Relaxed structures: AlAs/In0.125Ga0.875As0.3125Sb0.6875 on In0.375Al0.625As(001)

Each layer is strained to the substrate's lattice, and an alloy is one quasirandom cell.

Bulk In0.125Ga0.875As0.3125Sb0.6875, strained in its (001) plane (5 As, 14 Ga, 2 In and 11 Sb atoms), relaxed in r2SCAN+rVV10:
32
Lattice="8.235 0 0 0 8.235 0 0 0 12.3921" pbc="T T T"
Ga 8.182 4.053 0.807
Ga 0.007 0.052 0.879
In 4.223 4.158 0.909
Ga 4.109 8.196 0.973
As 2.027 8.208 2.34
As 6.207 8.23 2.328
Sb 1.96 4.136 2.427
As 6.325 4.122 2.412
Ga 6.21 2.04 3.735
Ga 2.052 1.939 3.8
Ga 6.286 6.197 3.805
Ga 1.947 6.288 3.878
Sb 4.139 2.043 5.335
Sb 4.114 6.196 5.34
As 8.23 6.209 5.336
Sb 8.234 2.032 5.364
Ga 0.017 4.229 6.809
Ga 0.003 8.127 6.832
Ga 4.101 0.01 6.948
Ga 4.08 4.112 6.923
Sb 6.201 4.188 8.421
Sb 6.216 8.175 8.41
Sb 1.998 0.009 8.504
Sb 2.008 4.106 8.523
Ga 6.195 6.206 10.046
In 6.298 2.041 10.149
Ga 2.035 6.186 10.086
Ga 1.913 2.045 10.174
Sb 4.135 6.277 11.598
Sb 4.033 1.959 11.699
Sb 8.212 6.185 11.68
As 0.062 2.04 11.806

A superlattice of the two layers (24 Al, 33 As, 21 Ga, 3 In and 15 Sb atoms), relaxed in r2SCAN:
96
Lattice="8.235 0 0 0 8.235 0 0 0 35.1257" pbc="T T T"
Al 0.002 4.214 0.589
Al 4.124 4.129 0.66
Al 8.214 8.141 0.665
Al 4.152 8.223 0.703
As 2.045 4.139 2.017
As 6.198 4.136 2.025
As 2.054 8.214 2.037
As 6.193 8.215 2.088
Al 2.045 2.062 3.398
Al 6.197 2.07 3.417
Al 2.064 6.172 3.437
Al 6.178 6.163 3.455
As 0.008 2.062 4.811
As 4.116 2.063 4.778
As 0.007 6.172 4.823
As 4.117 6.171 4.821
Al 0.003 0.002 6.197
Al 4.118 0.008 6.183
Al 0.005 4.115 6.2
Al 4.116 4.108 6.187
As 2.064 0.003 7.576
As 6.174 0.003 7.576
As 2.065 4.113 7.571
As 6.173 4.113 7.571
Al 2.063 2.064 8.957
Al 6.173 2.063 8.961
Al 2.063 6.17 8.953
Al 6.171 6.171 8.957
As 0.003 2.072 10.33
As 4.114 2.065 10.347
As 0.003 6.163 10.332
As 4.113 6.169 10.346
Al 0.008 0.003 11.684
Al 4.107 0 11.719
Al 0 4.115 11.742
Al 4.114 4.117 11.745
As 6.194 0.004 13.049
As 2.037 0.004 13.094
As 2.056 4.114 13.143
As 6.173 4.114 13.133
Al 2.045 2.037 14.515
Al 6.178 2.017 14.477
Al 2.035 6.198 14.498
Al 6.191 6.218 14.461
As 4.131 1.943 15.848
As 4.131 6.296 15.8
As 8.208 2.038 15.896
As 8.211 6.195 15.889
In 4.218 4.143 17.269
Ga 8.156 4.118 17.254
Ga 4.127 8.209 17.35
Ga 8.222 8.232 17.329
As 2.042 8.212 18.741
Sb 1.97 4.131 18.828
As 6.289 4.144 18.837
As 6.189 8.215 18.766
Ga 2.049 1.938 20.213
Ga 6.205 2.046 20.15
Ga 6.259 6.197 20.253
Ga 1.964 6.287 20.286
Sb 4.135 2.043 21.759
Sb 8.231 2.032 21.783
As 0.001 6.209 21.751
Sb 4.101 6.196 21.794
Ga 0.014 4.23 23.237
Ga 0.004 8.127 23.263
Ga 4.1 0.018 23.391
Ga 4.074 4.104 23.364
Sb 1.998 0.012 24.949
Sb 6.2 4.188 24.862
Sb 6.22 8.18 24.854
Sb 2.002 4.103 24.966
Ga 2.04 6.186 26.531
Ga 6.196 6.207 26.494
Ga 1.911 2.045 26.627
In 6.293 2.045 26.607
Sb 8.219 6.184 28.131
Sb 4.137 6.274 28.056
Sb 4.027 1.961 28.169
As 0.064 2.038 28.263
Ga 0.016 0.05 29.733
Ga 8.193 4.052 29.661
In 4.223 4.161 29.779
Ga 4.107 8.191 29.836
As 2.024 8.202 31.217
As 6.219 8.231 31.178
Sb 1.957 4.141 31.305
As 6.339 4.121 31.267
Ga 6.221 2.037 32.595
Ga 2.052 1.937 32.678
Ga 6.313 6.2 32.657
Ga 1.93 6.288 32.781
Sb 4.155 2.037 34.198
Sb 8.228 2.019 34.247
Sb 4.15 6.197 34.173
As 8.206 6.218 34.264
